Relaxed structures: amorphous Hf72Lu28 oxynitride with 15% N

A learned potential made each cell by melting and quenching, and DFT then relaxed it at 0 K.

A cell of the glass, with its volume free (Hf27Lu10N10O54), relaxed in r2SCAN+rVV10:
101
Lattice="10.9903 0 0 0 10.9903 0 0 0 10.9903" pbc="T T T"
O 1.859 0.256 0.081
O 3.255 2.788 0.102
O 2.109 8.159 0.213
Hf 7.637 2.073 0.42
Hf 8.165 5.929 0.508
O 9.637 2.388 0.596
Lu 4.582 4.449 0.649
O 10.539 6.214 0.737
Hf 0.017 0.865 0.843
O 5.62 2.236 0.832
O 6.114 6.188 0.927
O 8.273 8.044 0.904
O 7.51 3.931 1.248
O 7.346 0.396 1.593
N 10.165 10.186 1.667
Lu 3.445 9.071 1.919
O 3.993 0.247 1.957
O 5.855 8.641 1.955
O 0.91 1.923 2.383
O 8.601 5.817 2.535
Hf 5.702 1.145 2.632
O 4.086 5.353 2.566
Lu 7.878 9.425 2.573
Hf 10.571 6.369 2.689
O 1.223 7.664 2.819
Hf 5.608 6.823 2.916
Hf 2.519 1.154 3.169
O 2.036 10.232 3.181
Hf 7.761 4.114 3.3
N 0.872 5.009 3.272
Hf 0.205 9.356 3.266
O 4.129 2.378 3.365
O 9.661 7.997 3.642
N 3.958 7.767 3.694
Hf 2.547 6.084 3.832
N 6.789 2.352 3.991
O 5.912 10.681 4.037
Lu 0.167 3.173 4.054
N 6.31 5.15 4.19
O 8.547 10.311 4.407
O 6.78 7.763 4.535
O 9.246 4.187 4.636
Hf 5.005 3.608 4.747
O 3.165 4.398 4.95
O 1.714 1.666 4.986
Hf 7.355 0.657 5.238
O 9.648 1.712 5.164
Lu 5 8.984 5.26
N 0.16 9.65 5.323
O 1.876 6.812 5.688
Lu 9.09 8.54 5.651
O 0.653 3.921 6.042
Hf 6.585 6.172 6.032
O 4.452 2.193 6.188
Hf 10.484 0.308 6.369
Hf 2.452 3.021 6.365
O 3.262 9.751 6.369
Hf 9.116 3.32 6.481
Hf 1.516 8.684 6.594
O 5.178 4.72 6.671
O 5.022 7.268 6.69
O 6.048 10.708 6.661
O 7.49 2.037 6.8
O 10.565 7.272 6.891
O 7.913 7.357 6.992
O 8.749 10.556 6.969
O 7.634 4.713 7.153
Hf 0.821 5.684 7.188
Hf 4.186 0.53 7.419
O 10.329 2.02 7.743
O 2.625 4.669 7.669
O 9.982 4.725 7.663
O 0.713 10.274 7.742
N 2.551 1.972 8.132
Hf 4.102 6.064 8.074
Lu 6.14 3.303 8.159
Hf 7.333 0.4 8.426
Hf 8.974 6.394 8.415
N 2.12 7.298 8.387
N 5.441 1.131 8.876
O 3.099 10.555 8.911
Hf 1.269 0.619 9.137
O 4.784 4.524 9.344
O 0.655 4.891 9.282
N 7.966 2.215 9.41
O 4.735 7.435 9.421
Hf 9.924 3.146 9.534
O 10.319 7.542 9.513
Hf 2.335 3.666 9.599
Hf 3.2 8.673 9.633
O 7.553 6.884 9.712
O 7.57 9.946 9.785
O 10.396 0.163 9.988
O 8.954 4.845 9.986
O 0.753 2.443 10.127
Hf 1.039 6.566 10.404
Lu 9.505 9.254 10.569
Lu 4.101 0.832 10.749
O 2.696 5.388 10.756
Lu 6.271 8.321 10.769
O 4.467 9.595 10.941

A cell of the glass, with its volume free (Hf27Lu10N10O54), relaxed in r2SCAN+rVV10:
101
Lattice="10.9259 0 0 0 10.9259 0 0 0 10.9259" pbc="T T T"
N 1.398 3.96 0.119
Hf 6.245 6.637 0.103
N 2.155 1.436 0.192
Lu 1.298 8.281 0.225
Hf 4.515 9.83 0.192
Hf 7.857 3.063 0.316
Hf 8.619 10.483 0.39
Lu 10.612 5.059 0.757
O 2.112 6.485 0.9
O 10.615 9.493 1.141
O 8.065 1.259 1.176
O 4.72 5.731 1.206
O 5.25 8.187 1.201
Hf 1.102 0.175 1.31
O 3.696 3.526 1.441
O 4.915 0.412 1.508
O 7.591 6.9 1.647
O 6.22 3.125 1.653
N 2.6 9.485 1.711
Hf 1.911 2.845 1.846
O 8.878 4.107 1.997
O 0.001 1.772 2.074
O 8.177 9.605 2.114
Lu 3.512 7.383 2.316
O 10.421 6.564 2.449
Hf 5.027 4.394 2.829
O 2.254 1.029 2.898
Lu 6.413 1.246 2.912
Lu 6.651 8.481 2.89
O 0.822 4.182 2.961
Lu 9.838 8.613 2.974
Hf 8.312 5.698 3.149
Hf 9.969 2.899 3.463
Hf 3.091 10.299 3.624
O 8.33 1.792 3.817
O 3.552 5.865 3.843
N 6.474 5.379 3.866
O 4.702 8.678 3.993
Hf 0.452 5.81 4.177
O 8.153 7.601 4.211
O 2.101 8.362 4.244
O 4.745 0.351 4.332
O 5.167 2.946 4.254
O 10.219 10.186 4.332
O 7.234 10.401 4.502
N 9.681 4.874 4.582
O 10.581 7.588 4.922
Hf 8.954 0.568 5.319
N 10.514 2.154 5.303
O 2.033 10.795 5.372
Hf 3.179 7.101 5.534
Hf 5.663 9.766 5.63
Hf 0.594 9.257 5.693
Hf 6.289 4.694 5.807
Hf 4.43 1.825 5.861
O 1.613 5.871 5.937
O 7.76 3.363 6.047
Hf 8.672 7.457 6.197
N 2.745 2.756 6.399
Hf 1.14 1.471 6.54
Lu 9.789 3.852 6.615
O 4.491 5.779 6.626
O 4.433 8.353 6.637
O 10.507 0.001 6.733
O 7.078 8.774 6.859
N 4.915 0.11 7.021
N 7.242 6.077 7.006
O 1.975 8.358 6.992
O 7.818 0.804 7.077
N 5.327 3.249 7.099
O 10.065 8.601 7.134
O 9.811 5.971 7.27
Hf 3.482 4.219 7.643
Hf 7.089 2.5 7.834
Hf 5.669 7.196 7.935
O 0.359 2.733 8
Lu 0.701 6.81 8.051
O 1.666 0.122 8.168
Hf 3.406 9.887 8.171
O 8.509 3.762 8.453
Hf 10.588 10.17 8.638
Lu 6.66 10.354 8.687
O 2.31 5.566 8.795
Hf 8.494 5.723 8.946
O 5.142 8.851 9.035
O 0.392 8.52 9.318
O 8.722 10.112 9.28
O 7.273 7.311 9.395
O 3.811 3.51 9.494
O 4.869 6.123 9.506
O 4.414 0.269 9.595
O 6.671 2.092 9.792
O 10.217 6.125 9.893
Hf 0.576 2.368 9.976
O 2.887 9.08 9.987
O 10.64 0.481 10.39
O 7.401 4.991 10.597
O 9.795 3.19 10.677
Hf 3.145 5.082 10.662
O 6.687 10.078 10.827
Lu 4.533 1.992 10.862

A cell of the glass, with its volume free (Hf27Lu10N10O54), relaxed in r2SCAN+rVV10:
101
Lattice="10.8123 0 0 0 10.8123 0 0 0 10.8123" pbc="T T T"
O 0.705 1.434 0.049
N 7.195 3.565 0.319
O 2.126 3.726 0.288
O 1.066 8.517 0.271
Hf 6.077 1.76 0.402
O 0.38 5.591 0.354
N 4.321 0.487 0.732
Hf 5.396 4.97 0.651
O 9.112 8.047 0.674
O 4.456 3.123 0.75
Lu 3.016 7.413 0.942
N 7.059 10.784 0.858
O 9.925 10.506 1.147
Hf 5.459 9.413 1.538
Hf 7.578 7.011 1.744
O 10.319 3.425 1.786
O 5.451 7.328 1.824
O 8.923 5.535 1.949
O 2.094 1.695 1.964
Hf 10.676 8.818 1.957
Hf 8.066 3.643 2.151
O 3.828 5.43 2.246
Hf 0.08 1.146 2.283
Hf 3.02 3.586 2.278
O 3.517 9.083 2.31
Hf 0.061 5.458 2.442
O 6.473 2.18 2.51
O 6.47 5.027 2.45
O 1.39 7.224 2.644
N 7.294 8.906 2.703
O 8.892 1.774 2.755
Hf 3.473 0.524 2.946
Hf 7.433 0.268 2.956
N 0.991 10.154 3.135
O 1.491 4.298 3.328
O 5.388 10.588 3.298
O 9.864 7.683 3.521
N 3.942 2.398 3.625
Lu 5.192 6.261 3.815
Hf 2.353 8.673 3.91
O 10.156 5.163 4.316
N 8.997 10.583 4.325
O 0.172 1.826 4.354
Hf 5.717 2.799 4.442
O 7.82 3.58 4.432
O 7.327 6.644 4.443
Hf 8.199 8.67 4.555
O 3.141 10.396 4.826
O 3.879 7.644 4.945
O 6.858 1.216 5.041
Hf 8.96 1.913 4.971
Hf 0.856 3.809 5.238
O 5.543 4.697 5.312
Hf 10.597 6.859 5.376
Lu 0.108 10.336 5.471
O 1.274 8.41 5.623
Hf 7.683 5.213 5.85
Lu 4.946 9.415 5.818
O 1.347 5.735 5.933
O 9.645 8.596 6.103
O 6.957 8.929 6.109
O 2.338 3.191 6.239
O 9.982 3.221 6.285
O 5.021 2.427 6.404
O 9.262 6.139 6.608
O 8.616 1.112 6.862
Lu 2.614 7.236 6.97
O 4.934 0.136 7.256
Hf 6.629 1.373 7.263
Lu 2.964 1.492 7.256
O 0.674 0.577 7.353
O 7.145 3.394 7.45
Hf 5.154 4.223 7.455
N 6.744 6.009 7.53
O 3.826 5.689 7.679
Lu 8.265 7.87 7.729
O 4.221 8.545 7.806
Hf 10.049 2.128 8.046
O 1.378 6.711 8.69
O 3.709 2.911 8.768
O 1.005 3.07 8.787
O 9.954 8.858 9.042
Lu 2.481 4.726 9.133
Lu 5.347 7.026 9.056
N 2.797 0.236 9.189
O 6.14 1.064 9.244
O 9.025 6.305 9.218
O 7.027 8.977 9.214
Hf 4.637 10.23 9.236
Hf 7.741 4.716 9.303
O 9.394 0.557 9.359
N 9.32 3.445 9.381
O 5.621 4.593 9.386
Lu 0.638 10.467 9.494
Hf 10.65 7.141 9.899
O 3.837 6 10.42
Hf 8.44 9.932 10.367
O 4.543 8.655 10.547
Hf 2.885 1.773 10.597
Hf 0.071 3.468 10.635
O 6.847 6.343 10.737

A cell of the glass, with its volume free (Hf26Lu11N9O55), relaxed in r2SCAN+rVV10:
101
Lattice="10.9244 0 0 0 10.9244 0 0 0 10.9244" pbc="T T T"
O 1.732 0.69 0.02
N 5.095 3.426 0.236
Hf 3.091 10.123 0.157
N 0.832 3.49 0.28
Hf 2.993 3.863 0.404
O 8.488 4.853 0.445
N 3.241 5.887 0.527
O 1.679 8.577 0.526
O 6.195 6.628 0.683
N 6.945 9.317 0.812
Hf 10.844 0.466 1.044
O 8.815 0.077 1.131
O 4.453 8.674 1.148
O 6.266 1.256 1.561
Hf 0.325 7.394 1.688
O 9.9 2.17 1.753
Hf 4.443 6.651 1.93
O 9.286 7.335 1.871
O 3.621 0.04 1.953
O 10.575 9.606 1.973
Hf 5.597 10.297 2.163
Hf 0.634 3.376 2.327
Lu 7.708 5.791 2.311
Hf 8.465 9.154 2.301
Hf 8.065 1.484 2.434
N 2.789 3.164 2.417
Lu 5.353 3.17 2.377
O 0.639 5.507 2.496
O 0.963 1.055 2.806
O 5.608 5.269 2.772
O 7.553 3.429 2.877
O 7.299 10.563 3.315
O 1.187 8.173 3.428
Hf 2.964 1.316 3.51
O 3.342 6.664 3.562
O 7.427 7.746 3.626
O 4.849 9.038 3.717
O 4.95 1.663 3.912
Lu 0.387 10.23 4.026
O 10.64 3.555 4.167
O 8.715 5.562 4.168
Hf 2.939 8.554 4.334
O 8.713 1.555 4.356
O 9.35 9.332 4.404
Lu 1.521 5.78 4.458
Hf 8.561 3.676 4.713
N 2.428 10.499 4.75
Hf 9.016 7.374 5.103
Lu 5.991 8.154 5.263
O 2.759 2.108 5.417
O 10.708 6.492 5.443
O 6.762 4.107 5.643
Hf 8.628 0.017 5.716
O 10.683 0.337 5.828
O 2.194 7.52 5.844
Lu 0.342 2.54 5.947
Lu 5.253 2.52 5.857
O 1.426 4.507 6.195
O 7.157 9.575 6.227
O 6.982 1.218 6.441
O 7.576 6.772 6.434
O 9.259 3.093 6.559
O 4.915 6.937 6.634
Hf 2.796 0.391 6.656
O 4.407 9.726 6.692
O 4.353 4.248 6.817
O 9.647 8.359 6.978
Hf 6.057 5.318 7.148
O 4.532 1.254 7.494
Lu 0.341 6.166 7.482
O 1.519 1.88 7.625
Lu 3.248 8.07 7.564
Hf 6.046 10.655 7.584
O 8.936 0.11 7.781
Hf 2.611 4.038 7.795
O 1.781 10.117 7.847
Hf 8.158 2.352 8.141
Hf 8.266 7.56 8.317
Hf 10.733 9.678 8.265
O 2.656 5.991 8.404
N 6.492 3.617 8.506
O 0.973 7.924 8.591
O 0.66 4.265 8.654
O 9.39 5.946 8.681
O 6.746 9.152 8.876
O 6.506 6.538 8.967
O 6.806 0.991 9.124
Hf 0.823 2.123 9.544
N 9.617 2.675 9.472
N 3.029 2.894 9.472
O 9.34 8.751 9.533
Hf 4.991 2.121 9.572
O 3.743 8.403 9.683
O 10.562 0.123 9.87
O 4.514 0.131 10.066
Lu 8.204 10.526 10.064
Hf 10.135 4.584 10.21
Hf 2.114 7.022 10.161
Lu 6.621 4.821 10.352
Hf 5.753 8.216 10.459
O 0.339 6.333 10.848

A cell of the glass, with its volume free (Hf27Lu10N10O54), relaxed in r2SCAN+rVV10:
101
Lattice="11.0372 0 0 0 11.0372 0 0 0 11.0372" pbc="T T T"
O 9.316 10.345 0.165
O 5.056 1.009 0.428
Hf 0.774 2.664 0.396
O 2.419 6.231 0.61
O 9.41 7.058 0.796
O 7.607 2.021 0.905
O 2.731 2.696 1.009
Lu 0.398 10.436 1.037
N 10.3 1.549 1.287
O 6.556 6.624 1.343
O 4.059 8.026 1.431
O 8.452 4.634 1.499
O 0.065 4.312 1.616
N 6.581 10.088 1.596
O 4.306 4.593 1.948
O 2.311 10.272 1.867
Hf 6.356 4.646 2.01
Hf 6.157 0.943 2.231
Hf 9.118 2.755 2.411
Hf 3.258 6.413 2.468
Hf 8.564 6.608 2.621
Hf 5.667 8.432 2.617
O 10.506 9.421 2.727
O 4.358 1.172 3.001
O 6.727 2.891 3.031
Hf 3.242 2.81 3.131
O 7.675 8.254 3.162
O 1.516 7.029 3.323
Hf 0.426 5.108 3.444
Lu 8.612 10.261 3.419
O 2.434 4.692 3.615
O 4.865 6.758 3.645
O 1.837 1.59 3.674
O 7.236 5.468 3.656
Hf 2.907 10.786 3.69
O 9.228 1.28 3.754
O 4.601 9.561 3.863
O 9.998 3.78 3.971
O 6.725 0.345 4.149
N 10.071 6.523 4.05
Hf 0.197 8.395 4.285
O 1.759 9.537 4.847
N 4.089 3.096 5.138
Lu 6.353 2.492 5.173
O 9.508 9.385 5.163
Lu 6.192 6.252 5.351
Lu 10.125 2.301 5.491
O 0.833 4.733 5.58
O 6.744 8.281 5.624
O 3.644 0.253 5.722
Hf 2.942 4.618 5.735
Lu 5.668 10.232 5.745
Hf 10.234 5.848 6.143
O 8.22 1.939 6.183
O 6.606 4.311 6.251
O 4.093 6.14 6.303
O 0.1 7.618 6.3
O 8.354 6.44 6.582
Hf 8.465 8.561 6.626
Lu 2.663 9.744 6.897
O 5.729 1.272 6.961
O 9.599 4.072 7.016
O 0.465 1.922 7.111
O 7.474 10.178 7.144
Hf 3.768 1.886 7.22
O 4.653 8.966 7.255
O 2.618 3.673 7.432
O 0.594 9.782 7.588
Hf 7.672 0.973 7.827
Hf 7.77 4.702 7.797
Hf 4.381 7.189 7.986
Lu 0.548 3.829 8.211
O 6.201 6.156 8.222
N 2.72 0.448 8.262
O 10.946 5.907 8.3
Hf 0.48 7.892 8.416
Hf 0.583 0.483 8.463
O 9.387 8.359 8.51
N 2.508 7.773 8.588
O 9.55 0.729 8.7
O 7.386 2.948 8.761
N 4.224 2.467 9.348
O 8.257 5.571 9.669
N 7.043 0.532 9.785
O 4.473 6.723 10.047
O 10.133 3.082 10.088
O 1.432 4.143 10.127
Hf 6.056 2.39 10.205
O 7.121 8.376 10.246
Hf 3.245 0.797 10.253
Hf 6.52 6.409 10.307
O 3.984 9.825 10.343
N 1.165 0.869 10.434
Hf 9.329 8.545 10.487
N 0.514 8.555 10.478
Hf 9.042 1.256 10.637
Hf 2.756 8.049 10.694
Hf 6.025 10.089 10.701
Lu 3.483 4.422 10.801
Lu 10 5.169 10.858
O 5.931 4.359 10.952
